Relaxed structures: amorphous SiO2/HfO2 with an oxide layer of 75% Al and 25% Be

Each slab has the added oxide between SiO2 below and HfO2 above. Learned potentials melted, quenched and relaxed it. DFT then relaxed only its middle, for up to 12 steps.

A slab (Al6Be2Hf24O107Si24), relaxed in r2SCAN:
163
Lattice="10.5 0 0 0 10.5 0 0 0 28" pbc="T T F"
O 8.869 8.301 5.1
O 10.175 5.834 5.221
O 6.502 7.397 5.347
O 0.759 0.532 5.357
O 0.396 3.266 5.403
O 6.655 10.052 5.35
O 6.299 2.237 5.486
O 8.28 4 5.501
O 0.887 8.255 5.662
Si 7.415 8.677 5.744
Si 10.03 7.358 5.788
Si 9.808 4.388 5.896
O 5.803 4.938 5.899
Si 6.811 3.659 6.093
Si 0.844 1.93 6.208
Si 6.358 0.833 6.331
Si 0.954 9.727 6.343
Si 6.037 6.415 6.542
O 2.39 1.992 6.771
O 4.859 0.7 7.047
O 2.43 9.941 7.011
O 7.738 0.859 7.23
O 4.779 7.23 7.184
O 10.222 1.77 7.408
O 9.678 7.114 7.351
O 7.6 8.695 7.387
O 10.159 9.803 7.365
Si 3.263 0.778 7.481
O 9.866 4.404 7.51
O 6.827 3.411 7.689
O 7.197 6.24 7.701
Si 9.21 0.554 7.877
Si 8.287 7.394 8.119
O 2.878 5.903 8.252
O 4.265 3.652 8.508
Si 3.914 7.117 8.527
O 1.482 3.829 9.007
Si 10.402 4.266 9.03
O 3.015 8.374 8.99
O 3.058 1.02 9.079
Si 5.955 3.447 9.068
Si 2.96 4.487 9.071
O 8.951 0.584 9.457
O 4.934 6.822 9.741
O 8.5 7.545 9.686
O 9.449 3.181 9.771
O 6.916 2.286 9.925
O 10.25 5.599 9.935
O 0.523 8.109 9.968
Si 8.51 1.96 10.206
O 6.038 4.589 10.207
Si 2.075 8.406 10.325
Si 9.877 7.085 10.461
Si 2.642 0.889 10.64
O 3.426 4.793 10.604
Si 4.853 5.57 10.76
O 2.151 9.899 10.945
O 1.402 1.822 11.187
O 2.575 7.377 11.411
O 4.004 1.207 11.453
O 9.166 1.54 11.744
O 9.494 7.227 12.02
O 5.037 6.056 12.252
O 6.5 0.606 12.403
Si 0.306 1.986 12.381
Si 5.12 1.395 12.592
O 10.461 3.495 12.785
Al 8.373 8.24 12.835
O 5.366 2.928 12.925
Be 2.712 7.565 12.867
Al 8.094 0.804 13.1
O 6.81 7.73 13.187
O 4.156 8.365 13.318
Si 5.391 7.088 13.429
O 8.78 9.771 13.381
O 0.707 1.092 13.681
O 7.622 4.752 13.697
Al 9.111 3.893 13.815
O 1.783 7.05 13.915
O 4.421 0.732 14.018
Al 6.611 3.406 14.033
O 8.12 2.305 14.068
Si 4.236 9.606 14.441
O 5.023 6.343 14.762
Al 1.61 0.746 15.157
O 9.951 4.641 15.225
O 2.757 9.742 15.156
Hf 1.068 6.04 15.324
O 5.551 9.238 15.25
O 5.769 3.042 15.567
O 2.563 2.145 15.675
O 2.711 5.024 15.742
Be 4.157 5.638 15.718
Al 4.323 1.972 15.791
O 1.021 7.569 16.681
O 1.025 0.119 16.764
O 4.531 0.534 16.931
O 7.694 5.307 17.125
O 4.752 5.473 17.128
O 7.538 10.306 17.115
Hf 9.402 4.135 17.192
O 4.076 8.158 17.218
Hf 5.839 9.354 17.22
O 0.704 5.177 17.307
Hf 2.295 8.997 17.27
O 4.186 3.01 17.397
O 0.357 2.7 17.524
O 8.023 2.72 17.511
Hf 2.237 3.725 17.461
Hf 6.118 3.899 17.541
O 6.202 7.704 18.458
Hf 0.798 1.041 18.59
Hf 7.65 1.036 18.606
O 9.443 7.6 18.647
Hf 7.79 6.526 18.747
Hf 0.65 6.606 18.713
Hf 4.263 6.621 18.654
Hf 4.248 1.415 18.765
O 6.016 2.404 18.941
O 2.349 7.656 18.91
O 2.397 2.312 18.954
O 2.632 5.081 19.025
O 2.47 10.282 18.983
O 9.494 0.302 19.126
O 9.444 5.01 19.121
O 5.841 10.375 19.124
O 6.018 5.17 19.214
O 0.724 1.017 20.786
O 4.228 1.012 20.785
O 7.732 1.016 20.789
O 0.728 6.268 20.798
O 4.23 6.263 20.794
O 7.735 6.265 20.793
O 0.731 3.74 20.994
O 4.227 3.736 20.983
O 7.732 3.739 20.988
O 0.732 8.987 20.986
O 4.233 8.985 20.98
O 7.736 8.988 20.983
Hf 2.48 4.854 21.281
Hf 5.98 4.853 21.275
Hf 9.482 4.857 21.282
Hf 2.482 10.102 21.265
Hf 5.984 10.103 21.269
Hf 9.483 10.107 21.272
Hf 0.729 2.265 22.376
Hf 4.228 2.265 22.371
Hf 7.73 2.267 22.375
Hf 0.732 7.521 22.381
Hf 4.233 7.519 22.375
Hf 7.734 7.519 22.376
O 2.478 0.972 22.736
O 5.979 0.972 22.742
O 9.48 0.974 22.746
O 5.985 6.223 22.746
O 2.481 3.413 22.808
O 5.976 3.414 22.798
O 9.479 3.416 22.808
O 2.482 6.226 22.752
O 9.481 6.227 22.756
O 2.485 8.668 22.799
O 5.983 8.665 22.797
O 9.483 8.67 22.803

A slab (Al6Be2Hf24O107Si24), relaxed in r2SCAN:
163
Lattice="10.5 0 0 0 10.5 0 0 0 28" pbc="T T F"
O 4.819 0.511 5.176
O 2.461 5.691 5.339
O 5.513 8.206 5.328
O 1.726 8.403 5.443
O 7.354 10.024 5.444
O 10.147 10.12 5.416
O 2.208 0.648 5.504
O 3.628 3.132 5.53
O 5.112 5.533 5.516
O 7.657 6.452 5.481
O 10.402 6.494 5.71
Si 5.764 9.775 5.771
Si 3.611 1.467 5.852
Si 3.704 4.766 5.942
Si 6.106 6.777 5.92
Si 1.202 9.896 5.922
Si 1.471 6.856 5.977
Si 8.765 9.824 6.26
Si 8.962 6.721 6.452
O 8.879 8.307 6.856
O 5.441 9.821 7.378
O 8.666 0.412 7.45
O 3.866 1.414 7.453
O 6.324 6.992 7.525
O 1.096 9.805 7.527
O 8.414 3.063 7.598
O 3.632 4.993 7.563
O 1.766 6.825 7.586
O 8.94 5.704 7.731
Si 7.987 1.631 8.247
Si 5.03 0.634 8.27
O 6.371 1.542 8.32
Si 3.048 6.274 8.408
Si 8.961 4.293 8.528
O 4.09 7.516 8.606
Si 0.205 10.371 8.71
O 0.04 3.918 8.889
O 0.689 1.332 8.983
Si 5.655 7.322 8.968
O 9.785 9.379 9.525
O 6.092 5.944 9.625
O 4.628 0.225 9.75
O 8.563 1.485 9.749
Si 0.838 2.803 9.773
O 7.944 4.235 9.805
O 2.415 3.078 9.851
O 2.682 5.939 9.934
O 5.981 8.571 9.934
O 5.165 3.626 10.164
Si 6.458 4.614 10.414
Si 3.708 3.266 10.87
Si 5.049 9.59 10.872
O 0.015 2.566 11.138
O 1.092 8.974 11.111
Si 10.008 9.201 11.203
Si 9.156 1.65 11.28
Si 3.253 6.066 11.474
O 3.609 9.138 11.462
O 4.755 6.701 11.616
O 9.615 0.154 11.745
O 3.877 1.964 11.75
O 3.295 4.494 11.872
O 6.635 4.949 11.987
O 9.19 8.057 11.989
O 5.981 9.973 12.122
Si 2.261 8.674 12.231
O 2.288 7.029 12.331
O 8.128 2.149 12.364
Si 5.796 6.112 12.77
O 6.95 7.241 13.251
Si 8.571 7.669 13.494
O 1.779 9.42 13.552
Be 8.27 1.447 13.689
Hf 4.18 2.117 13.714
O 4.762 5.652 13.876
Hf 6.095 9.53 14.09
O 5.765 3.04 14.291
O 8.259 9.096 14.258
O 4.503 0.33 14.421
O 9.527 6.761 14.36
O 9.577 1.336 14.532
O 4.462 8.355 14.516
O 2.666 2.808 14.568
O 7.228 0.804 14.7
O 0.322 4.354 15.051
O 1.713 7.257 15.206
Al 1.501 9.008 15.233
Al 9.864 2.9 15.395
Al 0.356 6.094 15.404
Hf 3.93 6.592 15.428
Al 8.954 10.325 15.43
Be 4.161 9.699 15.532
Al 6.66 2.352 15.561
Al 2.045 3.49 15.99
O 0.025 9.591 16.1
O 8.249 2.91 16.194
O 5.685 9.577 16.203
O 2.72 5.111 16.32
O 5.583 6.037 16.281
O 2.774 9.671 16.278
O 0.616 2.425 16.505
O 5.861 2.378 17.106
O 8.246 10.036 17.063
O 0.407 6.094 17.214
O 2.85 2.611 17.491
O 7.903 5.915 17.561
O 3.758 7.44 17.551
Hf 6.362 9.735 18.029
Hf 5.993 5.988 18.122
Hf 2.428 5.979 18.207
Hf 9.995 9.74 18.183
Hf 7.968 2.603 18.315
Hf 2.953 9.376 18.29
Hf 0.749 2.455 18.431
O 4.508 0.035 18.453
O 9.561 1.241 18.537
Hf 4.508 2.789 18.501
O 4.242 4.762 18.517
O 9.565 3.824 18.57
Hf 9.46 6 18.593
O 1.427 0.363 18.749
O 9.439 8.005 18.779
O 1.658 7.843 18.928
O 6.364 7.88 18.864
O 6.898 0.941 18.988
O 6.641 4.072 18.964
O 1.513 4.304 18.988
O 2.9 2.52 20.535
O 2.896 6.019 20.535
O 2.901 9.533 20.536
O 8.153 2.521 20.553
O 8.148 6.024 20.553
O 8.157 9.53 20.554
O 0.37 2.52 20.74
O 5.627 2.523 20.745
O 0.368 6.019 20.736
O 5.622 6.024 20.739
O 0.373 9.522 20.741
O 5.628 9.525 20.745
Hf 1.488 0.772 21.022
Hf 6.742 0.774 21.039
Hf 1.484 4.27 21.019
Hf 6.738 4.273 21.035
Hf 1.483 7.771 21.018
Hf 6.737 7.773 21.036
Hf 4.147 2.522 22.126
Hf 9.405 2.518 22.136
Hf 4.146 6.022 22.124
Hf 9.402 6.019 22.135
Hf 4.15 9.525 22.124
Hf 9.407 9.521 22.136
O 2.857 0.777 22.497
O 8.111 0.773 22.515
O 2.853 4.274 22.492
O 8.107 4.272 22.509
O 2.854 7.774 22.487
O 8.107 7.773 22.509
O 0.054 0.769 22.556
O 5.297 0.772 22.558
O 0.05 4.269 22.554
O 5.293 4.275 22.553
O 0.05 7.767 22.551
O 5.292 7.773 22.555

A slab (Al6Be2Hf24O107Si24), relaxed in r2SCAN:
163
Lattice="10.5 0 0 0 10.5 0 0 0 28" pbc="T T F"
O 3.032 5.545 5.103
O 1.016 7.548 5.137
O 3.666 2.724 5.18
O 10.329 9.98 5.328
O 8.821 7.913 5.404
O 6.169 8.656 5.528
O 4.324 0.111 5.564
O 1.853 0.997 5.711
O 9.912 2.078 5.824
O 6.963 6.157 5.768
Si 2.386 6.914 5.785
O 3.54 8.05 5.765
Si 10.304 8.427 5.806
Si 3.625 4.202 5.869
Si 3.38 1.358 6.031
Si 0.332 0.782 6.147
Si 7.364 7.682 6.071
Si 4.714 9.126 6.109
O 5.187 4.408 6.237
O 7.902 3.769 6.256
O 10.488 4.592 6.548
Si 6.7 4.818 6.614
Si 9.413 3.357 6.692
O 2.556 3.998 7.093
O 1.871 6.428 7.269
O 10.494 8.426 7.436
Si 1.29 4.928 7.505
O 3.558 1.579 7.638
O 7.48 7.823 7.671
O 4.841 9.188 7.71
O 0.295 0.471 7.75
O 6.757 5.049 8.225
O 9.469 2.91 8.252
Si 10.331 9.633 8.526
O 4.723 3.605 8.852
Si 4.214 2.087 9.007
O 0.85 4.545 9.033
O 8.787 9.698 8.977
Si 7.731 8.478 9.126
Si 5.116 9.867 9.148
O 5.402 0.964 9.191
Si 5.711 4.742 9.418
Si 10.207 3.508 9.572
O 0.816 9.282 9.748
O 4.935 6.082 9.839
O 6.383 9.088 9.756
O 3.912 9.521 10.171
O 3.232 2.068 10.271
O 8.201 7.444 10.278
O 0.214 2.253 10.489
O 9.118 4.302 10.505
O 6.479 4.04 10.69
O 8.2 1.951 11.135
Si 7.892 3.553 11.276
Al 4.834 6.858 11.362
Si 0.757 9.397 11.365
Si 9.729 1.502 11.584
O 10.026 10.422 11.632
Si 3.725 9.753 11.78
Al 3.456 2.005 11.943
Si 7.828 7.339 11.867
O 2.131 10.07 11.948
O 6.376 6.686 12.149
O 0.656 7.988 12.077
O 4.358 0.608 12.399
O 1.25 5.157 12.432
O 3.802 5.962 12.448
O 4.344 8.357 12.379
O 8.961 6.446 12.554
O 7.696 8.816 12.581
Al 0.173 6.478 12.698
O 3.179 3.367 12.902
O 7.874 3.846 12.903
Si 2.709 4.902 13.045
O 9.946 2.065 13.058
Al 8.988 2.946 14.155
Hf 4.618 7.051 14.249
Si 7.611 9.101 14.164
Al 6.867 4.468 14.29
O 7.62 0.148 14.53
O 5.429 5.316 14.482
O 2.766 5.492 14.591
O 0.12 6.375 14.597
O 8.864 8.232 14.816
O 8.09 5.483 14.947
O 6.32 8.35 14.936
O 7.313 2.843 15.079
Si 9.091 6.66 15.184
O 3.205 8.082 15.211
Be 7.232 1.279 15.438
O 10.094 3.183 15.448
Al 1.509 6.011 15.647
O 9.204 6.734 16.828
O 4.934 7.226 16.903
O 1.4 7.257 16.935
O 7.039 1.156 16.961
O 1.339 4.827 16.954
O 5.298 4.573 17.109
Hf 3.203 8.501 17.125
Hf 6.5 8.542 17.137
O 4.878 9.774 17.131
O 1.389 9.741 17.199
Hf 10.465 3.32 17.31
O 8.45 9.363 17.265
O 8.472 4.031 17.505
Hf 6.583 3.168 17.634
Hf 10.249 8.461 17.577
O 4.509 2.308 17.988
O 1.864 2.373 17.99
O 9.952 1.533 18.124
Be 3.217 3.139 18.204
O 6.921 6.996 18.412
Hf 5.042 5.877 18.503
Hf 8.281 0.495 18.614
Hf 8.543 5.72 18.646
Hf 1.329 0.579 18.676
Hf 5.082 0.579 18.706
Hf 1.528 5.928 18.698
O 3.217 7.106 18.715
O 10.274 7.084 19.022
O 3.206 4.484 19.058
O 10.355 4.523 19.126
O 6.644 9.676 19.071
O 3.203 10.155 19.085
O 6.814 1.83 19.225
O 6.709 4.591 19.205
O 10.186 9.786 19.18
O 1.471 0.462 20.795
O 4.978 0.464 20.79
O 8.481 0.458 20.799
O 1.467 5.71 20.796
O 4.977 5.709 20.792
O 8.473 5.708 20.795
O 1.471 3.185 20.984
O 4.974 3.188 20.985
O 8.472 3.181 20.984
O 1.476 8.437 20.987
O 4.979 8.439 20.975
O 8.482 8.434 20.987
Hf 3.222 4.305 21.277
Hf 6.725 4.305 21.279
Hf 10.221 4.304 21.277
Hf 3.228 9.556 21.273
Hf 6.732 9.557 21.274
Hf 10.228 9.557 21.285
Hf 1.474 1.72 22.376
Hf 4.976 1.722 22.374
Hf 8.474 1.72 22.38
Hf 1.472 6.971 22.376
Hf 4.975 6.974 22.369
Hf 8.474 6.969 22.377
O 3.23 0.432 22.741
O 6.726 0.433 22.743
O 3.223 5.685 22.741
O 6.726 5.683 22.747
O 10.223 5.68 22.747
O 10.229 0.432 22.756
O 3.223 2.873 22.804
O 6.723 2.874 22.808
O 10.222 2.872 22.805
O 3.229 8.124 22.798
O 6.723 8.124 22.799
O 10.225 8.122 22.812

A slab (Al6Be2Hf24O107Si24), relaxed in r2SCAN:
163
Lattice="10.5 0 0 0 10.5 0 0 0 28" pbc="T T F"
O 9.397 2.346 5.097
O 0.727 4.237 5.131
O 8.346 4.826 5.104
Si 9.644 3.925 5.499
O 1.41 1.772 5.567
O 10.32 10.194 5.588
O 6.551 6.678 5.711
O 3.377 3.662 5.775
Si 10.37 1.303 5.883
Si 1.814 3.294 5.977
O 2.364 9.515 6.092
Si 7.235 5.285 6.221
O 4.699 8.564 6.316
O 6.019 4.172 6.366
Si 0.819 9.331 6.543
O 4.219 6.012 6.636
Si 5.361 7.169 6.703
Si 4.443 4.417 6.758
O 0.429 7.787 6.871
O 9.6 4.135 7.086
Si 3.451 9.07 7.22
O 9.992 1.498 7.465
O 1.483 3.366 7.575
O 7.773 5.666 7.73
O 0.869 9.965 8.043
O 2.749 7.837 8.058
Si 0.24 4.218 8.205
Si 1.226 7.245 8.22
O 5.928 7.349 8.231
O 4.053 10.207 8.223
O 4.112 3.984 8.283
O 0.948 5.666 8.316
Si 10.428 0.563 8.718
Si 6.835 6.137 8.992
O 5.255 2.03 9.202
O 9.019 10.424 9.258
Si 4.868 0.475 9.375
O 6.364 10.301 9.418
O 6.136 4.754 9.545
Si 4.99 3.596 9.551
O 0.773 7.892 9.603
O 10.291 3.716 9.672
O 0.673 1.299 9.934
Si 7.701 0.438 10.007
O 7.724 2.062 10.323
O 7.628 6.673 10.324
O 3.965 0.327 10.718
Si 0.338 2.651 10.776
O 4.218 3.645 10.954
Si 1.264 7.859 11.127
O 2.754 8.535 11.42
O 1.654 3.191 11.508
O 1.153 6.352 11.635
O 7.811 0.16 11.667
O 0.07 8.691 11.815
Si 3.948 9.613 11.799
Si 8.149 1.857 11.919
O 9.719 2.31 11.922
O 5.451 9.045 11.861
Si 7.394 6.677 11.956
Si 3.14 3.452 12.131
O 5.86 6.395 12.255
O 7.924 8.222 12.486
Be 6.78 9.614 12.505
O 3.025 4.9 12.904
O 8.342 5.695 12.875
Si 9.499 8.572 12.992
O 7.315 2.312 13.17
O 3.507 2.378 13.23
Al 1.503 5.749 13.184
O 3.708 10.128 13.352
Hf 4.413 6.533 13.603
O 9.629 10.01 13.635
O 6.406 10.325 13.934
O 0.141 4.801 13.969
O 9.871 7.353 14.031
O 2.323 7.012 14.104
Si 9.271 5.827 14.243
Si 4.949 9.719 14.389
O 4.961 8.14 14.614
O 1.282 1.997 14.839
O 5.128 5.313 14.784
O 9.225 2.198 14.965
Hf 7.229 1.647 15.132
Al 0.068 3.307 15.078
Hf 10.381 0.429 15.195
Hf 3.456 1.924 15.178
O 5.326 2.567 15.284
O 8.668 5.365 15.623
O 4.562 0.054 15.735
Al 1.727 7.551 15.68
O 1.276 9.321 15.837
O 8.474 10.454 15.812
O 0.604 6.362 16.267
Hf 5.392 4.351 16.445
O 3.277 3.81 16.531
O 7.211 3.34 16.626
O 0.238 3.714 16.771
O 3.021 6.787 16.767
O 6.607 0.886 17.132
O 2.936 1.294 17.076
O 0.023 0.826 17.221
O 6.567 5.812 17.216
Hf 1.718 5.116 17.304
Al 8.207 5.053 17.395
Al 5.202 10.257 17.556
Hf 8.251 9.953 17.711
Hf 1.77 10.176 17.702
O 3.706 9.347 17.884
O 6.518 8.859 17.955
O 9.525 8.708 18.32
O 5.155 3.491 18.41
Hf 6.903 2.386 18.525
Hf 10.43 2.479 18.507
O 8.682 3.585 18.529
Hf 3.369 2.49 18.611
Al 6.715 7.063 18.61
Hf 3.305 7.526 18.636
O 1.658 3.56 18.785
O 8.311 6.221 18.883
O 1.507 8.667 18.942
O 5.016 0.954 19
O 8.515 1.01 19.013
O 1.801 6.132 19.028
O 1.595 1.076 19.147
O 5.042 6.603 19.092
Be 0.063 8.171 19.261
O 3.333 2.238 20.682
O 6.833 2.24 20.683
O 10.327 2.242 20.684
O 3.332 7.489 20.694
O 6.834 7.492 20.695
O 10.326 7.493 20.696
O 3.335 4.964 20.886
O 6.837 4.965 20.887
O 10.335 4.966 20.89
O 3.334 10.211 20.879
O 6.835 10.211 20.883
O 10.334 10.213 20.883
Hf 1.584 0.827 21.165
Hf 5.086 0.826 21.165
Hf 8.584 0.829 21.168
Hf 1.585 6.079 21.179
Hf 5.087 6.078 21.179
Hf 8.584 6.082 21.183
Hf 3.335 3.489 22.268
Hf 6.836 3.488 22.27
Hf 10.335 3.49 22.271
Hf 3.335 8.745 22.274
Hf 6.835 8.744 22.277
Hf 10.334 8.746 22.278
O 1.584 2.196 22.636
O 5.085 2.195 22.637
O 8.583 2.196 22.643
O 1.582 7.45 22.649
O 1.588 4.637 22.702
O 5.085 4.635 22.701
O 8.586 4.638 22.703
O 5.084 7.449 22.651
O 8.582 7.45 22.657
O 1.586 9.892 22.696
O 5.083 9.891 22.697
O 8.585 9.893 22.699

A slab (Al6Be2Hf24O107Si24), relaxed in r2SCAN:
163
Lattice="10.5 0 0 0 10.5 0 0 0 28" pbc="T T F"
O 9.19 0.723 5.075
O 6.332 1.3 5.055
O 3.861 0.31 5.218
O 1.359 10.039 5.301
O 3.289 8.157 5.482
O 3.444 5.372 5.634
Si 7.74 1.018 5.829
Si 10.483 0.13 5.947
Si 4.929 1.329 5.908
Si 2.856 9.693 5.864
O 4.402 2.863 5.988
Si 3.821 6.833 6.261
O 5.456 6.79 6.278
O 7.414 4.981 6.548
O 1.947 3.514 6.634
Si 3.469 4.04 6.584
O 8.003 7.577 6.644
O 7.447 10.14 6.611
O 0.426 1.409 6.817
O 7.867 2.301 6.816
O 9.841 3.925 6.782
O 9.927 9.384 6.82
Si 6.879 6.454 6.972
Si 0.567 2.962 7.208
Si 8.284 3.799 7.243
Si 8.409 9.022 7.249
O 5.157 0.792 7.442
O 3.045 9.826 7.494
O 3.082 6.84 7.739
O 3.98 4.497 8.089
O 5.314 8.679 8.262
Si 4.472 10.071 8.268
O 6.716 6.516 8.592
O 0.556 2.949 8.826
O 8.104 3.951 8.835
O 8.279 9.181 8.841
O 3.206 2.406 9.053
Si 4.346 3.517 9.342
Si 2.778 7.022 9.309
O 5.849 2.943 9.446
Si 5.673 7.492 9.392
O 1.643 0.672 9.656
Si 1.728 2.257 9.709
O 4.386 0.063 9.793
O 1.448 6.171 9.799
O 0.091 9.343 9.819
O 4.274 6.742 9.898
Si 7.366 3.164 10.027
O 2.492 8.502 10.033
Si 9.122 8.834 10.164
O 8.094 1.747 10.387
O 9.463 7.27 10.435
Si 1.495 9.775 10.363
O 6.321 8.013 10.741
O 4.018 4.037 10.843
Si 0.202 6.318 10.894
O 1.755 2.817 11.241
Si 4.717 0.286 11.348
O 7.415 4.079 11.346
O 8.554 9.76 11.349
O 9.948 4.99 11.414
Si 7.845 0.694 11.614
O 6.248 0.558 11.661
O 3.832 1.496 11.935
Si 3.26 3.041 11.898
O 1.708 9.954 11.97
O 4.356 9.384 12.09
O 1.012 6.904 12.234
Si 8.506 4.856 12.278
Al 5.665 8.157 12.343
O 7.949 6.321 12.628
Hf 2.744 8.191 12.803
O 8.384 1.255 13.023
O 4.402 7.103 13.131
O 3.348 3.626 13.34
O 6.778 8.716 13.504
Al 1.628 0.392 13.601
O 8.818 4.07 13.628
Al 0.687 6.289 13.934
O 10.493 10.446 13.936
O 2.727 9.659 14.245
Si 9.162 0.75 14.354
Hf 7.657 7.265 14.361
O 0.872 4.652 14.475
Be 4.741 6.17 14.525
O 1.963 7.355 14.472
O 1.885 1.699 14.733
O 9.742 6.872 14.711
O 6.199 6.226 14.941
Al 9.834 3.871 15.002
O 9.761 2.055 15.244
Hf 2.778 3.78 15.24
O 3.652 5.471 15.313
O 8.286 10.371 15.329
Hf 2.197 8.727 15.962
Al 0.781 1.555 16.191
O 9.204 4.893 16.406
Al 9.654 6.732 16.49
O 1.14 3.299 16.583
O 8.255 7.966 16.555
Be 8.184 9.591 16.561
O 3.871 2.861 16.752
O 1.202 10.32 16.765
O 0.704 7.629 16.858
O 3.887 8.818 16.918
O 7.765 2.623 17.394
O 7.889 10.068 17.995
O 0.156 1.584 18.092
Hf 8.019 4.534 18.055
O 6.894 6.124 18.287
O 5.437 0.701 18.399
O 1.488 5.468 18.396
O 9.402 6.442 18.367
Hf 0.839 3.628 18.501
Hf 4.23 2.389 18.561
Hf 7.779 7.852 18.642
Hf 7.323 1.371 18.731
Hf 4.272 9.524 18.667
Hf 0.779 7.168 18.838
Hf 0.991 0.013 18.862
O 2.892 0.628 18.865
O 6.058 3.171 19.236
O 2.297 8.667 19.197
O 2.579 3.26 19.334
O 9.458 3.773 19.281
O 5.978 8.642 19.289
O 9.87 8.847 19.272
O 0.797 2.034 20.903
O 4.293 2.035 20.904
O 7.796 2.034 20.904
O 0.797 7.285 20.907
O 4.294 7.284 20.908
O 7.793 7.286 20.908
O 0.794 4.556 21.096
O 4.295 4.557 21.1
O 7.795 4.557 21.098
O 0.794 9.806 21.098
O 4.298 9.809 21.097
O 7.794 9.806 21.101
Hf 2.544 3.439 21.388
Hf 6.044 3.439 21.389
Hf 9.544 3.438 21.388
Hf 2.546 8.689 21.391
Hf 6.043 8.688 21.394
Hf 9.544 8.688 21.392
Hf 0.795 0.773 22.484
Hf 4.296 0.773 22.486
Hf 7.795 0.772 22.487
Hf 0.795 6.022 22.486
Hf 4.294 6.023 22.489
Hf 7.795 6.022 22.487
O 2.543 2.062 22.861
O 6.045 2.057 22.856
O 9.544 2.058 22.857
O 2.542 4.871 22.915
O 6.046 4.867 22.918
O 9.545 4.869 22.916
O 2.544 7.313 22.864
O 6.042 7.308 22.863
O 9.545 7.309 22.861
O 2.546 10.123 22.914
O 6.044 10.117 22.922
O 9.545 10.119 22.919

A slab (Al6Be2Hf24O107Si24), relaxed in r2SCAN:
163
Lattice="10.5 0 0 0 10.5 0 0 0 28" pbc="T T F"
O 3.067 4.83 5.108
O 5.625 4.54 5.228
O 4.667 7.1 5.176
O 2.52 8.545 5.303
O 5.421 1.825 5.489
O 1.335 2.779 5.518
Si 4.436 5.567 5.622
O 0.04 7.7 5.638
O 4.965 9.688 5.621
O 0.708 10.421 5.561
O 9.241 5.176 5.749
Si 4.02 8.399 5.912
O 3.071 0.876 6.009
O 7.597 3.036 5.987
Si 1.106 8.886 6.021
Si 1.522 1.25 6.123
Si 5.995 3.208 6.093
Si 2.011 4.146 6.15
Si 4.64 0.647 6.255
Si 10.241 6.297 6.416
O 1.077 5.396 6.604
Si 8.636 4.002 6.718
O 4.352 5.691 7.243
O 9.753 3.099 7.459
O 2.792 3.655 7.503
O 3.855 8.33 7.542
O 5.402 3.393 7.617
O 1.316 8.785 7.647
O 1.115 1.322 7.668
O 5.012 0.699 7.839
O 9.558 6.74 7.835
O 7.817 4.798 7.874
Si 4.153 4.334 8.102
Si 10.461 2.067 8.477
Si 2.661 8.774 8.565
Si 8.626 5.834 8.804
O 2.999 10.284 9.119
O 9.366 1.158 9.205
Si 4.598 0.129 9.343
O 0.831 2.891 9.542
O 9.842 5.068 9.646
O 4.099 4.331 9.692
O 2.235 7.778 9.715
O 7.722 6.466 10.047
O 5.377 1.194 10.253
O 4.832 9.246 10.317
Si 9.082 1.186 10.808
O 7.783 2.14 11.069
Si 1.165 2.622 11.083
O 2.778 2.456 11.196
Si 3.896 3.688 11.188
Si 10.396 5.146 11.161
Si 1.573 7.842 11.165
O 8.734 10.187 11.227
O 0.845 6.451 11.349
O 0.019 1.543 11.549
Si 6.22 1.836 11.507
Si 8.043 6.47 11.694
O 0.612 9.034 11.655
O 5.344 3.188 11.75
O 0.752 3.984 11.836
Si 4.302 9.06 11.853
O 9.028 5.22 12.012
O 3.04 7.85 12.025
O 3.317 4.862 12.057
O 8.812 7.825 12.073
Si 9.56 9.244 12.253
O 3.548 10.371 12.43
O 6.309 0.904 12.808
O 5.532 8.626 12.794
O 7.015 6.197 12.921
Al 2.982 6.194 13.014
O 9.436 9.841 13.716
O 4.375 6.55 13.92
Al 5.978 7.228 13.925
Si 3.076 0.199 13.996
O 1.574 6.477 14.016
O 2.739 1.75 14.304
O 1.844 9.702 14.296
Hf 6.231 10.183 14.381
O 9.899 5.112 14.768
Hf 7.965 5.112 14.872
Al 1.643 8.061 14.854
O 4.387 10.354 14.92
O 6.742 8.395 15.024
O 7.122 3.381 15.054
Be 10.139 9.786 15.097
Al 1.076 5.174 15.34
O 3.006 4.73 15.422
O 6.164 6.04 15.44
O 0.049 8.29 15.544
Al 4.232 6.074 15.636
O 3.054 7.669 15.796
O 7.113 0.449 16.046
Hf 2.804 2.739 16.053
O 9.682 0.319 16.246
O 0.888 3.52 16.203
Hf 6.709 2.35 16.712
Be 8.341 10.12 16.671
O 4.679 2.497 16.796
O 8.413 5.901 16.84
O 1.149 6.125 16.928
O 1.76 1.206 17.004
Hf 10.315 2.067 17.292
O 8.499 2.935 17.297
O 4.657 6.564 17.305
Hf 6.592 7.388 17.338
O 8.384 8.69 17.258
Hf 10.004 7.507 17.358
Hf 2.974 7.628 17.783
O 1.047 8.669 18.047
O 5.882 8.994 18.109
O 2.878 3.671 18.196
O 6.423 3.82 18.326
Hf 1.689 -0.001 18.619
Hf 8.343 4.732 18.592
Hf 1.333 4.885 18.614
O 3.432 9.35 18.584
O 6.005 1.256 18.792
O 10.259 3.685 18.757
Hf 4.668 2.99 18.862
Al 4.966 10.252 18.883
O 10.431 0.988 18.981
O 10.055 6.251 19.026
O 7.022 6.351 19.007
O 3.399 1.207 19.161
O 2.791 6.268 19.165
O 1.408 4.997 20.724
O 4.905 4.995 20.725
O 8.405 4.996 20.723
O 1.407 10.247 20.722
O 4.905 10.245 20.723
O 8.407 10.246 20.72
O 1.408 2.273 20.916
O 4.907 2.273 20.917
O 8.406 2.272 20.916
O 1.408 7.523 20.917
O 4.907 7.521 20.92
O 8.408 7.522 20.916
Hf 3.157 1.16 21.207
Hf 6.656 1.159 21.206
Hf 10.157 1.16 21.205
Hf 3.156 6.409 21.209
Hf 6.657 6.408 21.208
Hf 10.158 6.409 21.207
Hf 1.408 3.745 22.306
Hf 4.907 3.744 22.307
Hf 8.407 3.744 22.307
Hf 1.407 8.996 22.307
Hf 4.908 8.995 22.307
Hf 8.408 8.995 22.304
O 3.158 2.597 22.731
O 6.657 2.599 22.731
O 10.156 2.597 22.73
O 3.154 5.04 22.683
O 6.657 5.04 22.682
O 10.157 5.038 22.68
O 3.157 7.848 22.732
O 6.659 7.85 22.73
O 10.157 7.848 22.731
O 3.155 10.29 22.68
O 6.658 10.29 22.679
O 10.155 10.289 22.677
